Relaxed structures: Pnma SrY2O4(001) on F-43m GaAs(110)

2 cells of SrY2O4(001) on 3 of GaAs(110), with [010] along [1-1-2]; the film is strained by +1.6% and −2.4% in the plane and +0.0% along its normal. The learned potential PET-MAD placed the film on the substrate, for up to three pairs of terminations. DFT then relaxed up to 6 Å on each side of the interface, with the rest of the substrate held and the rest of the film rigid, and the same atoms of each slab alone.

The interface (36 As, 36 Ga, 64 O, 16 Sr and 32 Y atoms), relaxed in r2SCAN+rVV10:
184
Lattice="3.9949 5.6497 0 -7.9899 5.6497 0 0 0 60.48" pbc="T T F"
As -0.008 1.229 6.971
As -4.003 6.878 6.971
As -0.008 6.878 6.971
Ga -2.005 2.421 7.64
Ga -6 8.071 7.64
Ga -2.005 8.071 7.64
Ga -0.001 0.015 9.125
Ga -3.996 5.665 9.125
Ga -0.001 5.665 9.125
As -5.995 4.246 9.224
As -2 4.246 9.224
As 1.995 4.246 9.224
As -0.001 1.387 11.19
Ga -1.998 2.811 11.222
As -3.996 7.037 11.19
As -0.001 7.037 11.19
Ga -5.993 8.46 11.222
Ga -1.998 8.46 11.222
Ga 0 0 13.204
As -5.992 4.237 13.204
As -1.998 4.237 13.204
As 1.998 4.237 13.204
Ga -3.995 5.65 13.204
Ga 0 5.65 13.204
As 0 1.412 15.201
Ga -1.998 2.825 15.201
Ga 1.998 2.825 15.201
As -3.995 7.062 15.201
As 0 7.062 15.201
Ga -1.998 8.475 15.201
Ga 0 0 17.199
As -5.992 4.237 17.199
As -1.998 4.237 17.199
As 1.998 4.237 17.199
Ga -3.995 5.65 17.199
Ga 0 5.65 17.199
As 0 1.412 19.196
Ga -1.998 2.825 19.196
Ga 1.998 2.825 19.196
As -3.995 7.062 19.196
As 0 7.062 19.196
Ga -1.998 8.475 19.196
Ga 0 0 21.194
As -5.992 4.237 21.194
As -1.998 4.237 21.194
As 1.998 4.237 21.194
Ga -3.995 5.65 21.194
Ga 0 5.65 21.194
As 0 1.412 23.191
Ga -1.998 2.825 23.191
Ga 1.998 2.825 23.191
As -3.995 7.062 23.191
As 0 7.062 23.191
Ga -1.998 8.475 23.191
Ga -4.014 11.245 25.13
As -5.969 4.246 25.2
As -2.015 4.234 25.187
As 1.967 4.228 25.173
Ga -3.98 5.677 25.192
Ga -0.022 5.663 25.225
As -0.006 1.351 27.072
Ga -1.975 2.789 27.149
As -3.986 7.163 27.148
Ga 1.919 2.849 27.187
Ga -1.96 8.514 27.218
As -0.004 7.038 27.299
Ga -3.767 5.627 28.99
As -5.979 4.486 29.125
Ga -0.048 5.441 29.205
Ga -0.421 0.429 29.292
As -2.01 3.979 29.257
As 1.96 4.046 29.265
O -1.637 9.196 30.739
O -3.613 6.36 30.767
O -0.116 6.105 31.132
Sr -5.496 7.654 31.556
Sr -3.484 10.474 31.831
Y -1.92 7.273 31.931
Y -3.858 4.423 31.981
Y 1.897 6.765 32.015
Y -0.171 3.94 32.074
O 0.183 1.682 32.418
O -2.161 3.202 32.385
O 2.073 4.475 32.428
O -5.466 5.547 33.149
O -3.576 8.402 33.14
O -2.431 5.682 33.446
O -0.608 8.321 33.454
O 1.942 6.636 34.248
O -0.035 3.909 34.28
Y 2.187 4.382 34.644
Y 0.183 1.582 34.658
Y -4.06 6.687 34.658
Y -2.044 9.483 34.705
Sr -2.467 3.436 34.942
Sr -0.485 6.28 35.105
O -3.75 10.725 35.405
O -5.771 7.872 35.452
O -4.524 4.895 35.878
O -2.582 7.742 35.922
O -0.548 2.08 36.693
O 1.45 4.904 36.693
O -1.761 5.064 37.155
O 0.236 7.889 37.155
Sr -6.462 6.263 37.479
Sr -4.464 9.088 37.479
Y -0.06 3.858 37.928
Y 1.937 6.683 37.928
Y -3.798 4.379 37.96
Y -1.801 7.204 37.96
O -4.044 6.678 38.327
O -2.047 9.503 38.327
O 1.569 2.699 39.081
O 3.566 5.524 39.081
O -1.52 2.779 39.445
O 0.478 5.604 39.445
O -3.898 4.451 40.199
O -1.901 7.276 40.199
Y 0.108 1.619 40.599
Y 2.106 4.444 40.599
Y -4.144 6.748 40.566
Y -2.147 9.573 40.566
Sr -1.48 4.865 41.048
Sr 0.518 7.69 41.048
O -6.181 6.064 41.375
O -4.183 8.889 41.375
O 0.592 3.401 41.831
O 2.59 6.226 41.831
O -3.402 6.225 42.638
O -1.405 9.05 42.638
O -2.187 3.238 43.096
O -0.189 6.063 43.096
Sr -5.474 7.693 43.422
Sr -3.477 10.518 43.422
Y -0.15 3.921 43.904
Y -3.887 4.444 43.87
Y 1.848 6.746 43.904
Y -1.89 7.269 43.87
O 0.096 1.625 44.271
O 2.093 4.45 44.271
O -5.515 5.604 45.025
O -3.518 8.429 45.025
O -2.426 5.525 45.389
O -0.428 8.35 45.389
O -0.049 3.852 46.143
O 1.948 6.677 46.143
Y 0.195 1.554 46.511
Y 2.193 4.379 46.511
Y -4.056 6.682 46.543
Y -2.058 9.507 46.543
Sr -2.467 3.438 46.992
Sr -0.47 6.263 46.992
O -5.756 7.889 47.317
O -3.759 10.713 47.317
O -4.54 4.902 47.775
O -2.543 7.727 47.775
O -0.548 2.08 48.581
O 1.45 4.904 48.581
O -1.79 5.076 49.002
O 0.208 7.901 49.002
Sr -6.51 6.301 49.396
Sr -4.512 9.126 49.396
Y -0.067 3.859 49.801
Y -3.792 4.372 49.847
Y 1.931 6.683 49.801
Y -1.794 7.197 49.847
O -4.049 6.675 50.18
O -2.051 9.5 50.18
O 1.543 2.721 50.946
O 3.541 5.546 50.946
O -1.687 2.886 51.212
O 0.31 5.711 51.212
O -3.996 4.519 52.238
O -1.998 7.344 52.238
Y -4.381 6.911 52.314
Y -2.384 9.736 52.314
Y -0.014 1.705 52.614
Y 1.984 4.53 52.614
Sr -1.547 4.906 52.735
Sr 0.45 7.731 52.735
O -6.251 6.114 53.008
O -4.253 8.939 53.008
O 0.229 3.652 53.514
O 2.227 6.477 53.514

The strained slab of Pnma SrY2O4(001) alone (64 O, 16 Sr and 32 Y atoms), relaxed in r2SCAN+rVV10:
112
Lattice="3.9949 5.6497 0 -7.9899 5.6497 0 0 0 35.84" pbc="T T F"
O -3.757 6.451 6.658
O -1.76 9.276 6.657
O -2.261 3.275 7.153
O -0.264 6.1 7.153
Sr -5.529 7.703 7.43
Sr -3.531 10.527 7.431
Y -4.01 4.511 7.569
Y -2.012 7.336 7.569
Y -0.381 4.064 7.82
Y 1.618 6.888 7.819
O 0 1.675 7.908
O 1.997 4.5 7.908
O -5.675 5.689 8.939
O -3.678 8.513 8.939
O -2.469 5.541 9.22
O -0.473 8.366 9.22
O -0.068 3.842 9.954
O 1.929 6.667 9.954
Y 0.188 1.542 10.296
Y 2.185 4.367 10.296
Y -4.07 6.672 10.367
Y -2.072 9.497 10.367
Sr -2.521 3.459 10.771
Sr -0.524 6.284 10.77
O -5.799 7.894 11.123
O -3.802 10.719 11.123
O -4.576 4.912 11.595
O -2.578 7.737 11.595
O -0.559 2.067 12.366
O 1.438 4.892 12.366
O -1.773 5.052 12.828
O 0.225 7.877 12.828
Sr -6.473 6.251 13.152
Sr -4.476 9.075 13.152
Y -0.072 3.845 13.601
Y -3.81 4.366 13.633
Y 1.926 6.67 13.601
Y -1.812 7.191 13.633
O -4.055 6.665 14
O -2.058 9.49 14
O 1.557 2.686 14.754
O 3.555 5.511 14.754
O -1.531 2.766 15.118
O 0.466 5.591 15.118
O -3.91 4.438 15.872
O -1.912 7.263 15.872
Y -4.155 6.735 16.24
Y -2.158 9.56 16.24
Y 0.097 1.607 16.273
Y 2.095 4.431 16.273
Sr -1.491 4.853 16.721
Sr 0.506 7.677 16.721
O -6.192 6.051 17.048
O -4.195 8.876 17.048
O 0.581 3.389 17.504
O 2.578 6.214 17.504
O -3.413 6.213 18.311
O -1.416 9.038 18.311
O -2.198 3.226 18.769
O -0.2 6.05 18.769
Sr -5.486 7.68 19.095
Sr -3.488 10.505 19.095
Y -3.898 4.431 19.544
Y -1.901 7.256 19.544
Y -0.161 3.909 19.577
Y 1.836 6.733 19.577
O 0.084 1.613 19.944
O 2.082 4.438 19.944
O -5.527 5.592 20.698
O -3.529 8.417 20.698
O -2.437 5.513 21.062
O -0.44 8.337 21.062
O -0.061 3.839 21.816
O 1.937 6.664 21.816
Y 0.184 1.542 22.184
Y 2.182 4.367 22.184
Y -4.067 6.67 22.216
Y -2.069 9.495 22.216
Sr -2.479 3.425 22.665
Sr -0.481 6.25 22.665
O -5.768 7.876 22.99
O -3.77 10.701 22.99
O -4.552 4.89 23.448
O -2.554 7.715 23.448
O -0.559 2.067 24.254
O 1.438 4.892 24.254
O -1.801 5.063 24.675
O 0.197 7.888 24.675
Sr -6.521 6.288 25.069
Sr -4.524 9.113 25.069
Y -0.078 3.846 25.474
Y -3.803 4.359 25.52
Y 1.92 6.671 25.474
Y -1.805 7.184 25.52
O -4.06 6.662 25.853
O -2.062 9.487 25.853
O 1.532 2.709 26.619
O 3.529 5.534 26.619
O -1.698 2.874 26.885
O 0.299 5.699 26.885
O -4.007 4.506 27.912
O -2.009 7.331 27.912
Y -4.392 6.898 27.987
Y -2.395 9.723 27.987
Y -0.025 1.693 28.287
Y 1.972 4.517 28.287
Sr -1.559 4.893 28.409
Sr 0.439 7.718 28.409
O -6.262 6.101 28.681
O -4.264 8.926 28.681
O 0.218 3.639 29.187
O 2.215 6.464 29.187
